Relaxed point defects in Bi2MoO6 (Pca21)

Each is one defect in a periodic cell, named by the atoms that it adds and removes. Nearby atoms may have rearranged, and its site needn't be the most stable one. Unless it was free, the lattice is the bulk crystal's, which may come from another functional.

Co in place of one Bi atom (Bi31CoMo16O96, atomic moments summing to 3.8 μB), loosely relaxed in r2SCAN:
144
Lattice="0 0 -11.1015 11.0802 0 -5.5507 0 -16.318 0" pbc="T T T"
O 9.72 -12.57 -15.85
O 10.054 -16.169 -15.605
O 9.622 -8.137 -15.465
O 9.981 -4.457 -15.506
O 7.866 -5.784 -14.56
O 10.616 -10.529 -14.494
O 8.848 -2.334 -14.44
Mo 11.051 -12.295 -14.068
Mo 8.3 -4.049 -14.014
Bi 8.445 -9.422 -13.918
Bi 5.675 -6.896 -13.909
Bi 8.173 -14.982 -13.8
Bi 10.996 -1.242 -13.799
O 3.976 -12.742 -13.062
O 9.619 -12.71 -13.104
O 6.831 -3.664 -13.112
O 9.626 -16.278 -12.685
O 6.592 -11.871 -12.703
O 6.989 -8.179 -12.706
O 4.205 -8.143 -12.702
O 9.756 -8.142 -12.702
O 3.881 -4.471 -12.717
O 9.44 -4.465 -12.738
O 4.055 -16.296 -12.587
O 6.852 -16.297 -12.626
O 3.211 -10.562 -11.779
O 8.745 -10.537 -11.81
O 5.999 -5.806 -11.797
O 7.83 -13.963 -11.7
O 5.076 -2.365 -11.674
O 10.62 -2.347 -11.712
O 1.951 -13.982 -11.556
Mo 2.698 -12.252 -11.23
Mo 8.34 -12.239 -11.238
Bi 5.401 -9.412 -11.15
Mo 5.597 -4.088 -11.235
Bi 5.672 -15.08 -11.053
Bi 10.955 -9.413 -11.135
Bi 2.629 -6.905 -11.132
Bi 8.179 -6.906 -11.133
Bi 8.465 -1.242 -11.076
Bi 2.954 -1.321 -11.022
Co 0.484 -15.325 -10.746
O 4.115 -12.743 -10.307
O 9.794 -12.617 -10.315
O 1.522 -3.692 -10.348
O 7.064 -3.703 -10.337
O 7.175 -11.86 -9.98
O 1.577 -11.751 -9.981
O 4.454 -4.495 -9.96
O 9.993 -4.462 -9.973
O 9.782 -16.3 -9.894
O 1.304 -8.183 -9.921
O 4.073 -8.152 -9.928
O 6.845 -8.179 -9.928
O 9.624 -8.146 -9.933
O 4.268 -0.002 -9.833
O 7.017 -0.019 -9.846
O 1.611 -0.116 -9.695
O 0.479 -13.975 -9.122
O 5.02 -10.563 -9.077
O 10.634 -10.483 -9.009
O 2.332 -5.818 -8.998
O 7.88 -5.815 -8.998
O 5.988 -13.951 -8.91
O 3.316 -2.402 -8.913
O 8.821 -2.377 -8.932
Mo 5.473 -12.244 -8.461
Mo 11.017 -12.214 -8.46
Mo 2.753 -4.098 -8.452
Mo 8.29 -4.084 -8.462
Bi 2.881 -9.423 -8.357
Bi 0.125 -6.899 -8.357
Bi 8.182 -15.037 -8.307
Bi 8.44 -9.425 -8.335
Bi 5.669 -6.911 -8.349
Bi 5.444 -1.257 -8.267
Bi 2.693 -15.084 -8.223
Bi 10.941 -1.223 -8.241
O 1.273 -3.671 -7.582
O 6.824 -3.685 -7.561
O 4.035 -12.646 -7.518
O 9.554 -12.541 -7.547
O 1.162 -11.977 -7.258
O 9.541 -16.313 -7.188
O 6.626 -11.782 -7.22
O 4.23 -8.167 -7.151
O 3.875 -4.496 -7.161
O 9.437 -4.479 -7.188
O 4.105 -16.312 -7.06
O 6.856 -16.309 -7.061
O 1.447 -8.173 -7.149
O 6.982 -8.186 -7.144
O 9.762 -8.142 -7.149
O 1.322 -0.018 -6.998
O 7.782 -13.905 -6.177
O 3.188 -10.525 -6.224
O 8.704 -10.457 -6.191
O 0.466 -5.796 -6.234
O 5.996 -5.8 -6.214
O 10.597 -2.376 -6.15
O 2.323 -14.002 -6.084
O 5.044 -2.371 -6.136
Mo 2.795 -12.256 -5.677
Mo 8.287 -12.203 -5.674
Mo 0.059 -4.073 -5.695
Mo 5.599 -4.068 -5.668
Bi 5.4 -9.432 -5.567
Bi 10.924 -9.429 -5.557
Bi 2.642 -6.901 -5.579
Bi 8.164 -6.889 -5.57
Bi 8.539 -1.142 -5.552
Bi 0.167 -15.044 -5.47
Bi 5.697 -15.044 -5.493
Bi 2.92 -1.226 -5.435
O 1.527 -3.68 -4.796
O 7.069 -3.654 -4.789
O 4.244 -12.625 -4.737
O 1.602 -11.868 -4.446
O 7.094 -11.835 -4.425
O 1.308 -8.171 -4.38
O 4.075 -8.156 -4.372
O 6.845 -8.173 -4.376
O 4.459 -4.45 -4.382
O 4.273 -16.282 -4.278
O 7.087 -16.276 -4.3
O 1.459 -16.314 -4.2
O 2.346 -5.811 -3.457
O 5.029 -10.534 -3.387
O 6.03 -13.954 -3.328
O 0.423 -13.95 -3.341
O 3.261 -2.355 -3.324
Mo 5.438 -12.265 -2.867
Mo 2.744 -4.086 -2.901
Bi 2.881 -9.419 -2.806
Bi 0.121 -6.903 -2.795
Bi 5.402 -1.214 -2.72
Bi 2.492 -15.022 -2.555
O 1.264 -3.716 -2.017
O 1.135 -11.829 -1.676
O 1.437 -8.184 -1.589
O 1.203 -16.294 -1.306
O 0.435 -5.821 -0.664
Mo 0.046 -4.085 -0.137

Co in place of one Bi atom (Bi31CoMo16O96, charge +2, atomic moments summing to 3.8 μB), loosely relaxed in r2SCAN:
144
Lattice="0 0 -11.1015 11.0802 0 -5.5507 0 -16.318 0" pbc="T T T"
O 10.198 -16.116 -15.754
O 9.726 -12.557 -15.847
O 9.627 -8.137 -15.462
O 9.983 -4.471 -15.516
O 7.836 -5.759 -14.567
O 10.628 -10.561 -14.417
O 8.881 -2.324 -14.441
Mo 11.046 -12.317 -14.118
Mo 8.295 -4.029 -14.019
Bi 8.436 -9.415 -13.926
Bi 5.67 -6.885 -13.917
Bi 8.143 -14.946 -13.773
Bi 10.991 -1.265 -13.75
O 9.663 -12.771 -13.107
O 6.834 -3.618 -13.104
O 3.923 -12.763 -13.028
O 9.439 -4.467 -12.755
O 9.602 -16.276 -12.714
O 6.549 -11.884 -12.659
O 6.985 -8.175 -12.707
O 4.197 -8.133 -12.705
O 9.753 -8.147 -12.698
O 3.883 -4.487 -12.722
O 6.817 -16.272 -12.609
O 3.982 -0.005 -12.587
O 8.753 -10.562 -11.846
O 6.018 -5.792 -11.8
O 7.823 -13.954 -11.667
O 3.206 -10.543 -11.709
O 5.005 -2.356 -11.653
O 10.61 -2.335 -11.741
O 1.905 -14.088 -11.473
Mo 2.694 -12.214 -11.252
Mo 8.348 -12.231 -11.215
Bi 5.415 -9.386 -11.164
Mo 5.593 -4.096 -11.236
Bi 10.961 -9.408 -11.137
Bi 2.634 -6.905 -11.144
Bi 8.2 -6.916 -11.143
Bi 8.445 -1.238 -11.103
Bi 5.664 -15.042 -11.031
Bi 3.005 -1.341 -10.977
Co 0.616 -15.282 -10.725
O 1.52 -3.661 -10.365
O 4.058 -12.762 -10.293
O 9.812 -12.603 -10.302
O 7.046 -3.665 -10.336
O 1.504 -11.783 -10.043
O 4.457 -4.515 -9.963
O 9.987 -4.481 -10.01
O 7.211 -11.817 -9.947
O 1.304 -8.177 -9.93
O 6.854 -8.178 -9.929
O 4.082 -8.141 -9.924
O 9.636 -8.147 -9.931
O 9.793 -0.009 -9.912
O 7.028 -16.315 -9.836
O 4.291 -0.006 -9.817
O 1.648 -0.112 -9.661
O 0.48 -14.071 -9.246
O 4.998 -10.592 -9.085
O 10.67 -10.476 -8.982
O 2.316 -5.802 -9.002
O 7.856 -5.804 -9.02
O 8.886 -2.384 -8.953
O 6.019 -13.926 -8.93
O 3.343 -2.402 -8.945
Mo 11.025 -12.216 -8.467
Mo 2.75 -4.098 -8.462
Mo 8.301 -4.097 -8.481
Mo 5.477 -12.239 -8.445
Bi 2.879 -9.415 -8.374
Bi 0.112 -6.908 -8.375
Bi 5.667 -6.92 -8.362
Bi 8.183 -15.01 -8.313
Bi 8.439 -9.424 -8.329
Bi 5.466 -1.258 -8.253
Bi 10.861 -1.282 -8.274
Bi 2.704 -15.055 -8.138
O 1.273 -3.628 -7.599
O 6.861 -3.648 -7.562
O 4.051 -12.709 -7.499
O 9.58 -12.515 -7.53
O 1.222 -12.122 -7.348
O 6.609 -11.752 -7.194
O 1.442 -8.177 -7.152
O 3.862 -4.49 -7.167
O 9.45 -4.516 -7.222
O 9.477 -0.054 -7.235
O 4.231 -8.18 -7.148
O 6.98 -8.186 -7.139
O 9.769 -8.134 -7.143
O 4.117 -16.298 -7.049
O 6.857 -16.297 -7.042
O 1.322 -0.04 -6.966
O 3.176 -10.556 -6.255
O 0.496 -5.782 -6.258
O 7.776 -13.878 -6.187
O 8.687 -10.445 -6.177
O 6.02 -5.774 -6.229
O 10.547 -2.405 -6.185
O 5.034 -2.366 -6.141
O 2.368 -14.066 -6.045
Mo 2.803 -12.273 -5.69
Mo 8.277 -12.19 -5.657
Mo 0.062 -4.077 -5.719
Mo 5.612 -4.054 -5.667
Bi 5.417 -9.425 -5.579
Bi 10.925 -9.39 -5.6
Bi 2.648 -6.902 -5.601
Bi 8.159 -6.873 -5.565
Bi 8.507 -1.139 -5.573
Bi 5.7 -15.019 -5.476
Bi 0.171 -15.03 -5.433
Bi 2.934 -1.238 -5.392
O 1.513 -3.662 -4.802
O 7.081 -3.61 -4.795
O 4.226 -12.611 -4.706
O 1.562 -11.899 -4.503
O 7.096 -11.845 -4.392
O 1.329 -8.177 -4.38
O 4.072 -8.162 -4.373
O 6.837 -8.16 -4.376
O 4.483 -4.455 -4.383
O 4.288 -16.27 -4.262
O 7.128 -16.243 -4.302
O 1.462 -0.004 -4.126
O 2.345 -5.808 -3.477
O 5.022 -10.543 -3.358
O 0.407 -13.977 -3.336
O 6.002 -13.951 -3.293
O 3.28 -2.365 -3.329
Mo 2.749 -4.095 -2.905
Mo 5.407 -12.266 -2.831
Bi 2.874 -9.381 -2.849
Bi 0.123 -6.891 -2.799
Bi 5.377 -1.22 -2.71
Bi 2.455 -15.007 -2.508
O 1.269 -3.716 -2.029
O 1.205 -11.898 -1.711
O 1.428 -8.184 -1.591
O 1.049 -16.228 -1.167
O 0.449 -5.82 -0.672
Mo 0.043 -4.087 -0.145

Co in place of one Bi atom (Bi31CoMo16O96, charge +4, atomic moments summing to 1.9 μB), loosely relaxed in r2SCAN:
144
Lattice="0 0 -11.1015 11.0802 0 -5.5507 0 -16.318 0" pbc="T T T"
Bi 10.977 -9.449 -16.559
O 9.692 -12.744 -15.779
O 9.873 -4.429 -15.585
O 9.75 -16.284 -15.389
O 9.592 -8.09 -14.941
O 7.721 -5.717 -14.6
O 10.422 -10.556 -14.532
O 8.76 -2.32 -14.45
Mo 11.039 -12.236 -14.012
O 10.132 -7.236 -13.974
Mo 8.217 -4.033 -14.006
Bi 8.184 -15.097 -13.871
Bi 8.084 -9.798 -13.903
Bi 10.946 -1.256 -13.867
Bi 5.725 -6.912 -13.825
O 9.682 -12.689 -12.978
O 6.789 -3.646 -13.028
O 4.236 -12.647 -12.876
O 6.869 -11.764 -12.911
O 3.942 -4.495 -12.821
O 9.39 -4.445 -12.794
O 7.101 -8.254 -12.696
O 4.091 -16.308 -12.64
O 4.266 -8.135 -12.608
O 6.852 -0.022 -12.639
O 9.635 -0.002 -12.623
O 8.822 -10.437 -11.843
O 2.261 -13.914 -11.681
O 3.267 -10.524 -11.707
O 6.042 -5.821 -11.742
O 4.995 -2.388 -11.666
O 7.799 -13.896 -11.639
O 10.641 -2.477 -11.626
Mo 2.757 -12.225 -11.175
Mo 8.315 -12.193 -11.249
Mo 5.519 -4.095 -11.234
Bi 5.678 -15.079 -11.09
Bi 0.133 -15.048 -11.062
Bi 5.408 -9.42 -11.057
Bi 2.632 -6.84 -11.057
Bi 8.464 -1.29 -11.091
Bi 2.887 -1.228 -11.117
Bi 8.152 -6.847 -10.988
Bi 10.978 -9.561 -10.844
O 1.485 -3.737 -10.287
O 9.707 -12.519 -10.217
O 9.962 -4.753 -10.15
O 6.894 -3.688 -10.219
O 4.07 -12.641 -10.08
O 1.448 -11.731 -10.084
O 7.051 -11.716 -10.108
O 4.254 -4.589 -10.066
O 4.209 -16.29 -9.866
O 4.007 -8.17 -9.874
O 9.602 -8.163 -9.897
O 6.786 -8.125 -9.876
O 6.997 -0.037 -9.866
O 9.762 -0.009 -9.867
O 1.165 -7.972 -9.751
O 1.439 -0.02 -9.844
O 7.809 -5.828 -8.995
O 8.911 -2.479 -9.023
O 0.52 -13.933 -8.937
O 6.069 -13.902 -8.932
O 4.978 -10.483 -8.895
O 10.608 -10.433 -8.893
O 2.135 -5.9 -8.897
O 3.297 -2.378 -8.921
Mo 11.078 -12.248 -8.453
Mo 8.314 -4.103 -8.468
Mo 2.759 -4.045 -8.498
Mo 5.56 -12.235 -8.42
Bi 2.637 -15.066 -8.328
Bi 8.208 -15.096 -8.319
Bi 2.997 -9.488 -8.302
Bi 5.627 -6.883 -8.328
Bi 10.986 -1.259 -8.302
Bi 5.425 -1.235 -8.337
Bi 8.447 -9.422 -8.196
Co 0.803 -6.984 -8.24
O 1.353 -3.611 -7.557
O 9.684 -12.646 -7.456
O 6.949 -3.624 -7.473
O 4.265 -12.65 -7.313
O 1.217 -11.779 -7.318
O 6.863 -11.735 -7.334
O 3.942 -4.557 -7.3
O 9.529 -4.547 -7.273
O 1.415 -8.182 -7.178
O 4.085 -16.311 -7.09
O 4.2 -8.145 -7.101
O 6.963 -8.131 -7.098
O 1.306 0 -7.088
O 6.859 -0.022 -7.09
O 9.638 -0.003 -7.095
O 9.773 -8.155 -6.941
O 0.443 -5.884 -6.688
O 7.771 -13.927 -6.188
O 3.238 -10.509 -6.233
O 6.118 -5.78 -6.212
O 4.965 -2.416 -6.205
O 10.624 -2.376 -6.154
O 2.258 -13.897 -6.141
O 8.91 -10.506 -6.137
Mo 0.033 -4.232 -5.841
Mo 8.343 -12.264 -5.7
Mo 2.738 -12.21 -5.663
Mo 5.536 -4.06 -5.69
Bi 0.107 -15.082 -5.558
Bi 5.648 -15.104 -5.56
Bi 5.414 -9.402 -5.571
Bi 2.863 -1.251 -5.554
Bi 8.058 -6.802 -5.539
Bi 8.45 -1.266 -5.514
Bi 2.672 -6.882 -5.369
O 1.497 -4.01 -4.862
O 6.891 -3.559 -4.698
O 1.425 -11.713 -4.564
O 4.043 -12.586 -4.541
O 7.105 -11.784 -4.529
O 4.33 -4.588 -4.517
O 6.899 -8.219 -4.366
O 1.448 -16.31 -4.313
O 1.349 -8.248 -4.289
O 4.133 -8.119 -4.32
O 4.204 -0.014 -4.314
O 6.979 -0.026 -4.309
O 0.513 -13.913 -3.384
O 6.018 -13.918 -3.407
O 5.119 -10.491 -3.385
O 3.208 -2.436 -3.442
O 2.335 -5.953 -3.337
Mo 5.509 -12.246 -2.901
Mo 2.734 -4.128 -2.943
Bi 2.662 -15.08 -2.776
Bi 5.418 -1.267 -2.752
Bi 2.949 -9.424 -2.679
Bi 0.153 -6.905 -2.635
O 1.293 -3.747 -2.016
O 1.231 -11.799 -1.735
O 1.347 -0.007 -1.533
O 1.478 -8.228 -1.423
O 0.479 -5.83 -0.639
Mo 0.02 -4.091 -0.125

Co in place of one Bi atom (Bi31CoMo16O96, charge -2, atomic moments summing to 2 μB), loosely relaxed in r2SCAN:
144
Lattice="0 0 -11.1015 11.0802 0 -5.5507 0 -16.318 0" pbc="T T T"
O 9.684 -12.55 -15.799
O 9.919 -16.21 -15.455
O 9.609 -8.153 -15.468
O 9.991 -4.458 -15.488
O 7.868 -5.804 -14.563
O 10.617 -10.485 -14.482
O 8.809 -2.365 -14.431
Mo 11.072 -12.274 -14.066
Mo 8.282 -4.07 -14.006
Bi 8.241 -15.02 -13.869
Bi 8.461 -9.462 -13.892
Bi 5.674 -6.918 -13.907
Bi 10.994 -1.184 -13.904
O 6.798 -3.695 -13.125
O 4.076 -12.704 -12.971
O 9.657 -12.664 -13.033
O 6.7 -11.866 -12.788
O 6.878 -16.301 -12.651
O 9.637 -16.278 -12.656
O 4.208 -8.154 -12.7
O 6.993 -8.184 -12.704
O 9.756 -8.147 -12.697
O 3.875 -4.472 -12.724
O 9.406 -4.485 -12.713
O 4.087 -16.277 -12.597
O 3.208 -10.53 -11.754
O 8.761 -10.501 -11.781
O 5.984 -5.821 -11.796
O 7.845 -13.975 -11.699
O 5.077 -2.376 -11.672
O 10.596 -2.385 -11.661
O 2.026 -13.969 -11.614
Mo 8.332 -12.246 -11.272
Mo 2.708 -12.246 -11.241
Mo 5.589 -4.094 -11.239
Bi 5.7 -15.054 -11.076
Bi 5.391 -9.442 -11.133
Bi 10.934 -9.443 -11.126
Bi 2.628 -6.923 -11.134
Bi 8.17 -6.919 -11.134
Bi 8.48 -1.233 -11.088
Bi 2.92 -1.273 -11.041
Co 0.483 -15.175 -10.802
O 7.065 -3.725 -10.351
O 1.525 -3.701 -10.343
O 4.096 -12.701 -10.217
O 9.738 -12.609 -10.25
O 7.118 -11.859 -10.038
O 1.547 -11.764 -9.987
O 4.451 -4.504 -9.958
O 9.786 -16.292 -9.882
O 1.299 -8.182 -9.924
O 4.07 -8.157 -9.929
O 6.833 -8.183 -9.931
O 9.616 -8.152 -9.932
O 10.004 -4.495 -9.933
O 7.026 -0.008 -9.861
O 4.274 -16.31 -9.848
O 1.564 -0.121 -9.72
O 0.442 -13.966 -9.074
O 5.033 -10.524 -9.035
O 10.621 -10.473 -8.992
O 2.323 -5.824 -8.996
O 7.876 -5.82 -8.985
O 5.994 -13.963 -8.922
O 3.306 -2.407 -8.908
O 8.792 -2.388 -8.934
Mo 5.496 -12.243 -8.491
Mo 11.041 -12.214 -8.476
Mo 8.28 -4.084 -8.453
Bi 5.669 -6.923 -8.354
Mo 2.75 -4.102 -8.45
Bi 2.672 -15.076 -8.27
Bi 8.194 -15.027 -8.29
Bi 8.438 -9.454 -8.327
Bi 2.888 -9.45 -8.343
Bi 0.125 -6.907 -8.35
Bi 5.446 -1.245 -8.283
Bi 10.979 -1.195 -8.232
O 1.282 -3.69 -7.564
O 6.799 -3.696 -7.571
O 9.618 -12.555 -7.478
O 4.128 -12.615 -7.426
O 6.717 -11.794 -7.281
O 1.196 -11.937 -7.242
O 1.451 -8.176 -7.151
O 4.226 -8.168 -7.151
O 9.76 -8.157 -7.152
O 3.881 -4.511 -7.167
O 9.416 -4.462 -7.162
O 6.846 -16.291 -7.082
O 9.587 -16.276 -7.141
O 6.98 -8.198 -7.149
O 4.081 -0.002 -7.089
O 1.308 -16.313 -7.039
O 7.791 -13.925 -6.162
O 3.178 -10.491 -6.207
O 8.722 -10.448 -6.193
O 0.449 -5.81 -6.237
O 5.993 -5.813 -6.217
O 2.332 -13.999 -6.1
O 5.038 -2.381 -6.142
O 10.618 -2.362 -6.122
Mo 2.768 -12.245 -5.7
Mo 8.289 -12.204 -5.701
Mo 0.046 -4.08 -5.671
Mo 5.589 -4.081 -5.678
Bi 5.38 -9.454 -5.556
Bi 2.626 -6.915 -5.58
Bi 8.16 -6.917 -5.575
Bi 0.155 -15.032 -5.495
Bi 5.683 -15.024 -5.504
Bi 10.923 -9.458 -5.534
Bi 2.913 -1.231 -5.462
Bi 8.564 -1.141 -5.52
O 1.533 -3.694 -4.793
O 7.055 -3.683 -4.794
O 4.182 -12.588 -4.659
O 1.561 -11.862 -4.451
O 7.068 -11.819 -4.478
O 1.294 -8.175 -4.378
O 4.059 -8.166 -4.372
O 6.826 -8.182 -4.386
O 4.448 -4.468 -4.392
O 4.265 -16.296 -4.305
O 7.043 -16.278 -4.307
O 1.455 -16.312 -4.25
O 6.015 -13.953 -3.374
O 5.046 -10.502 -3.371
O 2.334 -5.811 -3.449
O 0.44 -13.959 -3.344
O 3.257 -2.363 -3.345
Mo 5.464 -12.258 -2.902
Mo 2.737 -4.086 -2.907
Bi 2.885 -9.446 -2.791
Bi 0.11 -6.928 -2.804
Bi 5.413 -1.202 -2.736
Bi 2.516 -15.009 -2.587
O 1.261 -3.703 -2.017
O 1.172 -11.815 -1.689
O 1.443 -8.183 -1.593
O 1.276 -0.007 -1.403
O 0.43 -5.812 -0.666
Mo 0.045 -4.085 -0.127

Co in place of one Bi atom (Bi31CoMo16O96, charge -1, atomic moments summing to 2.9 μB), loosely relaxed in r2SCAN:
144
Lattice="0 0 -11.1015 11.0802 0 -5.5507 0 -16.318 0" pbc="T T T"
O 9.801 -12.627 -15.848
O 9.561 -8.147 -15.554
O 9.921 -4.402 -15.512
O 9.753 -16.293 -15.408
O 7.826 -5.766 -14.568
O 10.657 -10.508 -14.534
O 8.741 -2.32 -14.444
Mo 11.057 -12.237 -13.999
Mo 8.223 -4.053 -14.006
Bi 8.555 -9.311 -13.903
Bi 5.678 -6.882 -13.901
Bi 8.158 -15.058 -13.829
Bi 10.926 -1.257 -13.822
O 4.044 -12.628 -13.096
O 9.601 -12.615 -13.079
O 6.741 -3.671 -13.113
O 9.922 -8.059 -12.764
O 6.66 -11.845 -12.739
O 4.265 -8.139 -12.699
O 7.05 -8.12 -12.703
O 3.879 -4.439 -12.739
O 9.35 -4.406 -12.721
O 4.079 -16.299 -12.63
O 9.619 -16.297 -12.619
O 6.846 -0.027 -12.635
O 3.224 -10.507 -11.751
O 5.987 -5.793 -11.78
O 2.298 -13.967 -11.683
O 7.829 -13.952 -11.697
O 8.762 -10.503 -11.745
O 5.027 -2.361 -11.652
O 10.6 -2.376 -11.647
Mo 2.812 -12.243 -11.234
Mo 8.353 -12.22 -11.23
Bi 11.005 -9.342 -11.189
Bi 8.241 -6.874 -11.158
Mo 5.526 -4.099 -11.222
Bi 0.128 -15.069 -11.063
Bi 5.689 -15.062 -11.063
Bi 5.417 -9.376 -11.126
Bi 2.9 -1.261 -11.063
Bi 8.464 -1.272 -11.07
Bi 2.524 -6.856 -10.975
O 4.275 -12.636 -10.327
O 9.801 -12.634 -10.306
O 1.488 -3.679 -10.335
O 6.974 -3.699 -10.295
O 1.652 -11.871 -9.965
O 7.181 -11.858 -9.966
O 4.338 -4.55 -9.985
O 9.977 -4.575 -10.023
O 4.21 -16.292 -9.856
O 9.756 -16.299 -9.853
O 4.075 -8.128 -9.897
O 6.871 -8.144 -9.943
O 9.639 -8.114 -9.949
O 6.993 -0.031 -9.857
O 1.251 -8.129 -9.766
O 1.437 -0.029 -9.849
O 5.107 -10.514 -8.993
O 10.638 -10.521 -8.972
O 7.874 -5.812 -9.002
O 8.83 -2.4 -8.966
O 0.473 -13.963 -8.899
O 6.026 -13.968 -8.916
O 2.085 -5.799 -8.91
O 3.264 -2.38 -8.939
Mo 5.512 -12.242 -8.463
Mo 2.674 -4.075 -8.457
Mo 8.288 -4.096 -8.47
Mo 11.058 -12.229 -8.447
Bi 8.479 -9.401 -8.377
Bi 5.692 -6.915 -8.37
Bi 2.623 -15.063 -8.289
Bi 8.171 -15.065 -8.285
Bi 2.911 -9.438 -8.312
Bi 5.394 -1.253 -8.305
Bi 10.951 -1.257 -8.296
Co 0.472 -7.061 -8.089
O 4.046 -12.648 -7.561
O 6.842 -3.68 -7.55
O 9.615 -12.658 -7.523
O 1.258 -3.562 -7.547
O 1.15 -11.851 -7.192
O 6.663 -11.871 -7.19
O 7.024 -8.171 -7.155
O 9.783 -8.136 -7.175
O 3.83 -4.5 -7.205
O 9.453 -4.47 -7.203
O 4.078 -16.301 -7.085
O 9.628 -16.302 -7.085
O 4.272 -8.149 -7.144
O 1.308 -0.021 -7.078
O 6.852 -0.025 -7.081
O 1.578 -8.282 -6.98
O 0.417 -5.798 -6.465
O 3.274 -10.543 -6.218
O 8.76 -10.533 -6.247
O 5.956 -5.787 -6.235
O 5.011 -2.379 -6.187
O 10.596 -2.351 -6.154
O 2.289 -13.97 -6.133
O 7.835 -13.965 -6.127
Mo 0.038 -4.14 -5.752
Mo 2.823 -12.251 -5.677
Mo 8.351 -12.235 -5.677
Mo 5.554 -4.077 -5.693
Bi 5.447 -9.417 -5.565
Bi 2.683 -6.929 -5.57
Bi 8.199 -6.883 -5.587
Bi 5.676 -15.067 -5.511
Bi 0.132 -15.047 -5.501
Bi 10.981 -9.36 -5.516
Bi 2.886 -1.259 -5.519
Bi 8.442 -1.259 -5.503
O 4.278 -12.666 -4.767
O 1.511 -3.812 -4.826
O 7.007 -3.642 -4.788
O 1.666 -11.847 -4.418
O 7.176 -11.847 -4.424
O 4.085 -8.161 -4.38
O 6.841 -8.136 -4.376
O 4.408 -4.457 -4.415
O 4.212 -16.307 -4.312
O 1.306 -8.145 -4.316
O 1.445 -0.017 -4.305
O 6.977 -0.031 -4.299
O 5.077 -10.519 -3.451
O 0.495 -13.957 -3.375
O 2.365 -5.843 -3.404
O 3.201 -2.366 -3.38
O 6.029 -13.961 -3.35
Mo 5.51 -12.233 -2.904
Mo 2.718 -4.098 -2.913
Bi 0.15 -6.883 -2.777
Bi 2.625 -15.057 -2.736
Bi 2.902 -9.391 -2.749
Bi 5.386 -1.261 -2.73
O 1.24 -3.728 -2.021
O 1.157 -11.859 -1.643
O 1.464 -8.147 -1.524
O 1.309 -0.013 -1.532
O 0.405 -5.81 -0.632
Mo 0.007 -4.075 -0.12
